Relaxed structures: C2221 Y3TaO7(100) on Pm-3m BaSnO3(110)

1 cell of Y3TaO7(100) on 3 of BaSnO3(110), with [001] along [1-11]; the film is strained by −3.5% and −3.8% in the plane and +3.9% along its normal. The learned potential PET-MAD placed the film on the substrate, for up to three pairs of terminations. DFT then relaxed up to 6 Å on each side of the interface, with the rest of the substrate held and the rest of the film rigid, and the same atoms of each slab alone.

The interface (21 Ba, 133 O, 21 Sn, 10 Ta and 30 Y atoms), relaxed in r2SCAN+rVV10:
215
Lattice="4.1233 5.8312 0 -8.2465 5.8312 0 0 0 53.76" pbc="T T F"
O -6.184 4.471 6.861
O -2.061 4.47 6.861
O 2.063 4.471 6.861
Ba -4.122 5.684 7.87
Ba 0.001 5.684 7.87
Ba -4.122 11.515 7.87
O 0.001 2.621 8.013
O -4.122 8.452 8.013
O 0.001 8.452 8.013
Sn -2.06 2.974 8.11
Sn 2.063 2.974 8.11
Sn -2.06 8.805 8.11
O -6.185 7.136 9.309
O -2.061 7.136 9.309
O 2.062 7.136 9.309
O -2.065 4.23 9.681
O 2.058 4.23 9.681
O -2.065 10.061 9.681
O -0.001 0.017 10.941
Sn -6.185 5.826 10.944
O -4.124 5.848 10.941
Sn -2.062 5.826 10.944
O -0.001 5.848 10.941
Sn 2.061 5.826 10.944
Ba -0.002 2.889 10.991
Ba -4.126 8.72 10.991
Ba -0.003 8.72 10.991
O -2.062 1.458 12.413
O -6.185 4.373 12.413
O -2.062 4.373 12.413
O 2.062 4.373 12.413
O -6.185 7.289 12.413
O -2.062 7.289 12.413
Ba 0 0 13.871
O -4.123 2.916 13.871
Sn -2.062 2.916 13.871
O 0 2.916 13.871
Sn 2.062 2.916 13.871
Ba -4.123 5.831 13.871
Ba 0 5.831 13.871
O -4.123 8.747 13.871
Sn -2.062 8.747 13.871
O -2.062 1.458 15.329
O -6.185 4.373 15.329
O -2.062 4.373 15.329
O 2.062 4.373 15.329
O -6.185 7.289 15.329
O -2.062 7.289 15.329
O 0 0 16.787
Ba -4.123 2.916 16.787
Ba 0 2.916 16.787
Sn -6.185 5.831 16.787
O -4.123 5.831 16.787
Sn -2.062 5.831 16.787
O 0 5.831 16.787
Sn 2.062 5.831 16.787
Ba -4.123 8.747 16.787
O -2.062 1.458 18.245
O -6.185 4.373 18.245
O -2.062 4.373 18.245
O 2.062 4.373 18.245
O -6.185 7.289 18.245
O -2.062 7.289 18.245
Ba 0 0 19.702
O -4.123 2.916 19.702
Sn -2.062 2.916 19.702
O 0 2.916 19.702
Sn 2.062 2.916 19.702
Ba -4.123 5.831 19.702
Ba 0 5.831 19.702
O -4.123 8.747 19.702
Sn -2.062 8.747 19.702
O -2.062 1.458 21.16
O -6.185 4.373 21.16
O -2.062 4.373 21.16
O 2.062 4.373 21.16
O -6.185 7.289 21.16
O -2.062 7.289 21.16
O -4.101 5.862 22.498
Ba -4.117 2.93 22.585
Ba -0.016 2.901 22.606
O -8.235 5.841 22.559
Sn -6.134 5.841 22.612
O -0.039 5.787 22.619
Sn 2.037 5.827 22.584
Ba -4.105 8.713 22.587
Sn -2.091 5.829 22.669
O 2.07 4.324 23.987
O -6.093 4.381 24.047
O 1.934 7.291 24.029
O -2.156 4.332 24.1
O -6.134 7.24 24.096
O -1.979 7.273 24.235
Ba -4.154 11.584 25.261
O -0.013 2.608 25.43
O -4.041 8.748 25.433
Ba -0.006 5.788 25.49
Sn -6.104 8.717 25.476
Sn -2.051 8.887 25.537
Sn -2.108 2.886 25.552
O -0.08 8.689 25.961
Ba -4.008 5.81 26.451
O 1.617 4.315 26.762
O -1.682 4.292 27.013
O 1.929 7.24 26.958
O -2.028 10.179 27.116
O -5.972 7.631 27.186
O 0.075 0.169 27.678
Y 0.019 2.493 27.762
Y 2.326 5.357 28.48
Y 0.398 8.115 28.578
Ta -6.879 5.137 28.805
O -1.815 7.26 28.839
O -4.091 9.32 28.809
O -5.08 6 28.874
Ta -5.431 7.957 29.191
O -1.433 2.615 29.271
O 0.534 6.079 29.429
O 1.475 3.508 29.523
O -3.551 4.155 29.48
Y -1.565 5.035 29.459
O -7.145 6.986 29.562
O 3.377 5.576 30.593
O -2.434 10.308 30.612
Y -2.618 8.066 30.84
Y -0.335 2.008 31.044
O -4.839 7.567 30.961
Y -4.474 5.034 31.238
Y 1.369 5.325 31.397
O -0.577 4.162 31.53
O -2.395 5.977 31.451
O -0.693 8.471 31.702
O -2.241 1.635 31.938
Y -3.607 10.847 32.639
O 2.428 4.358 33.023
O 0.492 1.443 33.075
O -3.212 4.094 33.05
Ta -1.527 5.036 33.087
O -5.554 5.658 33.052
O 0.073 6.117 33.121
Ta 0.509 8.018 33.108
O -3.434 8.707 33.092
Y -5.635 7.971 33.37
O -0.673 4.03 34.468
O -2.351 6.075 34.463
O 1.665 7.403 34.678
O -0.567 8.534 34.673
Y -4.393 4.997 34.879
Y 1.371 5.107 34.88
Y -0.357 1.963 35.173
Y -2.665 8.14 35.17
O 1.703 2.995 35.378
O -4.725 7.109 35.376
O -6.439 4.606 35.596
O 3.417 5.495 35.595
Y 0.551 7.969 36.678
O -1.386 2.785 36.962
O -3.648 4.371 36.963
O 0.624 5.733 36.961
O -7.293 6.953 36.96
O -1.639 7.32 36.961
Ta -5.633 7.966 36.953
O -3.974 8.979 36.963
Ta -3.572 10.882 36.966
Y -1.512 5.055 37.24
O 1.773 3.159 38.333
O -4.797 6.946 38.338
O 3.556 5.618 38.544
O -2.458 10.318 38.548
Y -0.269 2.082 38.749
Y -2.753 8.022 38.751
Y -4.48 4.879 39.044
Y 1.459 5.225 39.041
O -0.602 4.194 39.246
O -2.421 5.91 39.248
O -2.315 1.69 39.466
O -0.706 8.41 39.465
Y -3.572 10.885 40.548
O 0.475 1.456 40.834
O -3.17 4.037 40.83
O 2.485 4.404 40.831
Ta -1.51 5.051 40.824
O -5.509 5.7 40.832
O 0.149 6.064 40.833
Ta 0.552 7.966 40.836
O -3.499 8.649 40.832
Y -5.59 7.973 41.172
O -2.383 6.189 42.039
O -0.725 4.108 42.36
O 1.704 7.378 42.392
O -0.598 8.543 42.364
Y -4.348 5.008 42.633
Y 1.395 5.043 42.593
Y -0.293 2 42.901
O 1.724 2.968 43.118
Y -2.617 8.113 43.105
O 3.561 5.443 43.194
O -4.641 7.127 43.153
O -6.29 4.552 43.703
Y 0.549 7.968 44.263
O -3.372 4.273 44.397
O 0.84 5.649 44.721
O -7.316 6.971 44.69
O -1.473 7.16 44.691
Ta -3.673 10.886 44.672
O -1.396 2.521 44.87
Ta -5.45 7.683 44.859
O -4.008 9.021 44.95
Y -1.466 4.988 44.965
O -4.941 6.327 45.84
O 1.879 2.933 46.295
Y -0.13 2.092 46.445
O 3.637 5.647 46.397
Y 1.52 4.957 46.569
O -0.495 4.254 46.894

The strained slab of C2221 Y3TaO7(100) alone (70 O, 10 Ta and 30 Y atoms), relaxed in r2SCAN+rVV10:
110
Lattice="4.1233 5.8312 0 -8.2465 5.8312 0 0 0 33.6" pbc="T T F"
O 1.7 7.024 6.994
O -4.141 11.292 7.128
Y -0.356 1.881 7.201
O 1.75 2.806 7.29
Y 1.971 4.991 7.701
O -5.677 5.823 8.562
O -1.255 3.03 8.712
Y 0.558 7.917 8.766
O -4.095 9.02 8.751
Ta -3.375 10.933 8.866
O -1.595 7.398 9.001
Ta -5.697 7.823 8.977
O 0.676 1.253 9.062
O 0.468 5.655 9.061
O -3.608 4.166 9.336
Y -1.671 5.175 9.362
O 3.112 5.556 9.643
O 1.637 3.205 10.112
Y -0.423 2.14 10.697
O -4.892 7.248 10.682
Y -2.825 8.134 10.662
O -2.8 10.455 10.723
Y -4.656 5.024 10.968
Y 1.4 5.196 11.023
O 1.604 7.526 11.221
O -0.668 4.203 11.253
O -2.51 6.028 11.317
O -0.91 8.553 11.661
O 0.386 1.459 12.755
O -3.161 4.043 12.797
O 2.508 4.465 12.771
Ta -1.548 5.102 12.808
O 0.143 6.089 12.812
Ta 0.474 8.012 12.787
O -5.549 5.718 12.907
O -3.535 8.672 12.929
Y -3.523 10.861 12.903
Y -5.646 7.991 13.09
O -0.685 4.051 14.188
O -2.362 6.095 14.183
O 1.654 7.423 14.398
O -0.578 8.554 14.393
Y -4.404 5.018 14.599
Y 1.359 5.127 14.601
Y -0.369 1.984 14.894
Y -2.676 8.161 14.89
O 1.691 3.015 15.098
O -4.736 7.13 15.096
O -6.45 4.626 15.316
O 3.406 5.515 15.315
Y 0.539 7.989 16.398
O -1.397 2.805 16.682
O -3.659 4.392 16.684
O 0.613 5.754 16.682
O -7.304 6.973 16.68
O -1.65 7.34 16.681
Ta -5.645 7.986 16.674
O -3.985 8.999 16.683
Ta -3.583 10.902 16.686
Y -1.523 5.076 16.96
O 1.761 3.18 18.054
O -4.808 6.966 18.058
O 3.545 5.639 18.264
O -2.469 10.339 18.269
Y -0.281 2.102 18.469
Y -2.764 8.043 18.471
Y -4.492 4.899 18.764
Y 1.447 5.245 18.761
O -0.613 4.214 18.966
O -2.432 5.93 18.969
O -2.326 1.711 19.186
O -0.718 8.431 19.186
Y -3.584 10.905 20.268
Ta -1.522 5.071 20.544
O 0.464 1.476 20.554
O -3.181 4.058 20.55
O 2.473 4.425 20.552
O -5.52 5.721 20.552
O 0.138 6.084 20.553
Ta 0.54 7.986 20.557
O -3.511 8.669 20.552
Y -5.602 7.993 20.892
O -2.394 6.21 21.759
O -0.736 4.128 22.08
O 1.693 7.399 22.113
O -0.609 8.563 22.085
Y 1.383 5.064 22.313
Y -4.359 5.029 22.353
Y -0.304 2.02 22.621
O 1.712 2.988 22.839
Y -2.628 8.133 22.825
O 3.549 5.463 22.914
O -4.652 7.147 22.873
O -6.301 4.572 23.423
Y 0.538 7.988 23.983
O -3.383 4.293 24.117
O 0.829 5.67 24.442
O -7.327 6.991 24.41
O -1.484 7.18 24.411
Ta -3.684 10.906 24.393
O -1.407 2.541 24.59
Ta -5.461 7.703 24.579
Y -1.478 5.008 24.685
O -4.019 9.041 24.67
O -4.952 6.348 25.56
O 1.868 2.954 26.015
O 3.626 5.668 26.117
Y -0.141 2.112 26.166
Y 1.509 4.978 26.289
O -0.506 4.274 26.614

The interface (21 Ba, 133 O, 21 Sn, 10 Ta and 30 Y atoms), relaxed in r2SCAN+rVV10:
215
Lattice="4.1233 5.8312 0 -8.2465 5.8312 0 0 0 53.76" pbc="T T F"
O -6.184 4.471 6.981
O -2.061 4.47 6.981
O 2.063 4.471 6.981
Ba -4.122 5.684 7.989
Ba 0.001 5.684 7.989
Ba -4.122 11.515 7.989
O 0.001 2.621 8.133
O -4.122 8.452 8.133
O 0.001 8.452 8.133
Sn -2.06 2.974 8.23
Sn 2.063 2.974 8.23
Sn -2.06 8.805 8.23
O -6.185 7.136 9.428
O -2.061 7.136 9.428
O 2.062 7.136 9.428
O -2.065 4.23 9.801
O 2.058 4.23 9.801
O -2.065 10.061 9.801
O -0.001 0.017 11.06
Ba -0.002 2.889 11.111
Sn -6.185 5.826 11.064
O -4.124 5.848 11.06
Sn -2.062 5.826 11.064
O -0.001 5.848 11.06
Sn 2.061 5.826 11.064
Ba -4.126 8.72 11.111
Ba -0.003 8.72 11.111
O -2.062 1.458 12.533
O -6.185 4.373 12.533
O -2.062 4.373 12.533
O 2.062 4.373 12.533
O -6.185 7.289 12.533
O -2.062 7.289 12.533
Ba 0 0 13.991
O -4.123 2.916 13.991
Sn -2.062 2.916 13.991
O 0 2.916 13.991
Sn 2.062 2.916 13.991
Ba -4.123 5.831 13.991
Ba 0 5.831 13.991
O -4.123 8.747 13.991
Sn -2.062 8.747 13.991
O -2.062 1.458 15.449
O -6.185 4.373 15.449
O -2.062 4.373 15.449
O 2.062 4.373 15.449
O -6.185 7.289 15.449
O -2.062 7.289 15.449
O 0 0 16.906
Ba -4.123 2.916 16.906
Ba 0 2.916 16.906
Sn -6.185 5.831 16.906
O -4.123 5.831 16.906
Sn -2.062 5.831 16.906
O 0 5.831 16.906
Sn 2.062 5.831 16.906
Ba -4.123 8.747 16.906
O -2.062 1.458 18.364
O -6.185 4.373 18.364
O -2.062 4.373 18.364
O 2.062 4.373 18.364
O -6.185 7.289 18.364
O -2.062 7.289 18.364
Ba 0 0 19.822
O -4.123 2.916 19.822
Sn -2.062 2.916 19.822
O 0 2.916 19.822
Sn 2.062 2.916 19.822
Ba -4.123 5.831 19.822
Ba 0 5.831 19.822
O -4.123 8.747 19.822
Sn -2.062 8.747 19.822
O -2.062 1.458 21.28
O -6.185 4.373 21.28
O -2.062 4.373 21.28
O 2.062 4.373 21.28
O -6.185 7.289 21.28
O -2.062 7.289 21.28
Ba 0.022 2.89 22.64
Ba -4.144 2.947 22.674
Sn 2.071 5.84 22.75
Ba -4.113 8.71 22.749
O -4.139 11.634 22.704
Sn -6.2 5.808 22.785
Sn -2.053 5.839 22.757
O -4.142 5.86 22.771
O 0.033 5.911 22.753
O -1.957 4.14 23.812
O -2.185 10.089 24.107
O 2.028 4.342 24.221
O -1.892 1.41 24.323
O -2.078 7.234 24.291
O -6.347 7.226 24.358
O -4.038 2.945 25.438
Sn -2.022 3.097 25.5
Sn 1.976 2.941 25.689
Ba 0.188 6.165 25.733
Sn -1.98 8.709 25.702
Ba -4.167 11.483 25.82
Ba -4.147 5.724 25.951
O -4.274 8.44 25.98
O -0.063 2.558 26.175
O -1.753 4.822 26.356
O -2.32 10.206 26.894
O 1.932 4.202 27.216
O -1.855 7.468 27.391
Y -0.512 4.037 28.069
O -2.565 3.19 28.239
O -4.053 5.828 28.436
O 0.391 6.149 28.383
Y -3.598 8.558 28.367
Ta -0.914 7.118 29.33
Ta -3.449 4.41 29.445
O -0.875 9.066 29.418
O -3.539 10.548 29.401
O -1.672 5.322 29.578
O -5.419 8.098 29.582
O 0.466 3.41 29.795
Y 2.456 4.53 29.807
Y 0.805 1.199 29.95
O 2.865 6.662 29.897
O -2.73 7.724 30.263
O -4.398 5.154 31.12
O -0.257 6.866 31.121
O -2.545 3.529 31.193
Y -2.22 9.868 31.194
Y -0.542 4.522 31.472
Y -4.526 7.307 31.529
Y 1.902 7.257 31.735
O 1.606 4.902 31.907
O -6.725 6.235 31.89
O -4.277 9.579 31.91
O -0.151 2.477 32.233
Y -3.471 4.334 33.12
Ta 2.822 4.266 33.415
O 3.231 6.171 33.439
O -3.474 6.644 33.351
O -5.831 8.184 33.405
O -1.474 9.438 33.356
Ta 0.745 1.371 33.474
O -1.308 4.968 33.514
O 0.848 7.92 33.535
Y -1.3 7.197 33.727
O 1.577 4.73 34.825
O -4.182 9.661 34.821
O -0.146 2.228 35.036
O -6.582 6.331 35.031
Y 1.911 7.016 35.238
Y -4.518 7.377 35.236
Y -0.477 4.339 35.531
Y -2.13 10.054 35.528
O -0.191 6.625 35.736
O -2.416 7.767 35.733
O -2.529 3.243 35.953
O -4.205 5.317 35.954
Y 0.759 1.366 37.035
O 0.64 3.643 37.32
Ta -3.367 4.281 37.324
O -1.707 5.294 37.318
O 2.751 6.521 37.319
Ta -1.305 7.196 37.311
O -5.356 7.87 37.321
O -0.903 9.099 37.32
O -3.246 10.747 37.319
Y 2.823 4.281 37.598
O -0.059 6.745 38.691
O -2.546 7.645 38.696
O -2.459 3.416 38.901
O -4.269 5.143 38.906
Y -0.394 4.461 39.107
Y -2.212 9.931 39.109
Y 1.993 7.138 39.398
Y -4.6 7.254 39.402
O 1.707 4.852 39.604
O -4.314 9.54 39.606
O -0.082 2.402 39.824
O -6.652 6.159 39.823
Y -3.364 4.281 40.906
Ta 0.756 1.365 41.194
Ta 2.818 4.281 41.181
O -1.233 4.954 41.192
O 3.22 6.183 41.191
O -3.483 6.559 41.19
O 0.877 7.832 41.189
O -5.83 8.21 41.188
O -1.372 9.436 41.19
Y -1.307 7.159 41.523
O -4.055 9.658 42.373
O -0.12 2.315 42.693
O 1.718 4.702 42.831
O -6.58 6.268 42.785
Y 1.934 7.095 42.979
Y -4.433 7.336 42.952
O -4.018 5.047 43.193
Y -2.067 9.96 43.184
Y -0.516 4.335 43.414
O -0.143 6.554 43.437
O -2.367 7.709 43.518
O -2.401 3.179 44.18
O -5.408 8.248 44.633
Y -7.19 7.027 44.784
O 2.978 6.603 44.938
O -0.87 9.176 44.89
Y 2.522 4.386 45.028
Ta -3.571 4.781 45.068
O -1.745 5.398 45.154
Ta -1.054 7.206 45.193
O 0.35 3.305 45.434
O -3.468 10.569 45.49
O -5.044 5.821 45.646
Y -1.793 2.503 46.112
O 0.543 6.968 46.089
O -2.196 7.764 46.6
Y -1.898 9.85 46.688
O -3.399 3.905 46.782

The strained slab of C2221 Y3TaO7(100) alone (70 O, 10 Ta and 30 Y atoms), relaxed in r2SCAN+rVV10:
110
Lattice="4.1233 5.8312 0 -8.2465 5.8312 0 0 0 32" pbc="T T F"
O -1.646 7.072 6.549
Y -0.696 4.716 6.649
O -2.539 3.719 6.699
O -4.209 6.008 7.186
Y -3.532 8.167 7.175
O 0.678 6.204 7.746
O -3.523 10.434 7.828
O 0.477 3.451 7.868
Ta -3.474 4.593 8.111
O -0.819 9.158 8.132
Y -7.362 7.029 8.289
Ta -0.81 7.24 8.289
O -5.39 8.17 8.322
O -1.695 5.424 8.465
Y 2.525 4.559 8.581
O -1.05 0.812 8.771
O -2.703 7.822 9.106
O -2.598 3.504 9.808
O -4.401 5.241 9.843
Y -2.245 9.976 9.883
Y -0.57 4.535 10.168
O -0.421 6.912 10.185
Y -4.583 7.366 10.294
O -6.766 6.362 10.445
Y 1.865 7.277 10.425
O -4.318 9.686 10.54
O 1.558 4.885 10.576
O -0.179 2.57 10.96
Y -3.482 4.365 11.793
O -1.506 9.501 12.012
Ta 0.725 1.411 12.116
Ta 2.81 4.305 12.108
O 3.216 6.205 12.088
O -3.489 6.682 12.054
O -5.836 8.222 12.079
O -1.336 4.979 12.185
O 0.88 8.005 12.247
Y -1.306 7.232 12.394
O 1.571 4.765 13.492
O -4.188 9.696 13.488
O -0.152 2.263 13.703
O -6.588 6.366 13.698
Y 1.905 7.051 13.905
Y -4.524 7.412 13.903
Y -0.482 4.374 14.198
Y -2.136 10.089 14.195
O -0.197 6.66 14.403
O -2.422 7.803 14.4
O -2.535 3.278 14.62
O -4.211 5.353 14.621
Y 0.754 1.401 15.702
O 0.635 3.678 15.986
Ta -3.373 4.316 15.991
O -1.713 5.33 15.984
O 2.745 6.556 15.986
Ta -1.311 7.232 15.978
O -5.362 7.905 15.988
O -0.909 9.134 15.987
O -3.252 10.783 15.986
Y 2.817 4.316 16.265
O -0.065 6.781 17.358
O -2.552 7.681 17.363
O -2.464 3.451 17.568
O -4.275 5.179 17.573
Y -0.4 4.497 17.774
Y -2.218 9.966 17.776
Y 1.987 7.173 18.065
Y -4.606 7.29 18.069
O 1.702 4.887 18.271
O -4.32 9.576 18.273
O -0.087 2.437 18.491
O -6.658 6.194 18.49
Y -3.37 4.317 19.573
Ta 2.812 4.316 19.849
Ta 0.751 1.401 19.861
O -1.239 4.99 19.858
O 3.214 6.218 19.858
O -3.488 6.594 19.857
O 0.872 7.867 19.856
O -5.836 8.245 19.855
O -1.378 9.472 19.857
Y -1.313 7.194 20.19
O -4.061 9.694 21.04
O -0.125 2.35 21.36
O 1.713 4.738 21.498
O -6.585 6.304 21.452
Y 1.928 7.13 21.646
Y -4.439 7.371 21.619
O -4.024 5.082 21.86
Y -2.072 9.996 21.851
Y -0.522 4.371 22.081
O -0.148 6.589 22.104
O -2.373 7.745 22.185
O -2.406 3.215 22.847
O -5.413 8.283 23.3
Y -7.195 7.062 23.451
O 2.972 6.638 23.605
O -0.875 9.211 23.557
Y 2.516 4.422 23.695
Ta -3.577 4.816 23.735
O -1.751 5.434 23.82
Ta -1.059 7.241 23.86
O 0.344 3.341 24.101
O -3.474 10.604 24.157
O -5.05 5.857 24.313
Y -1.798 2.539 24.779
O 0.538 7.003 24.756
O -2.202 7.799 25.267
O -3.405 3.94 25.449
Y -1.904 9.885 25.355
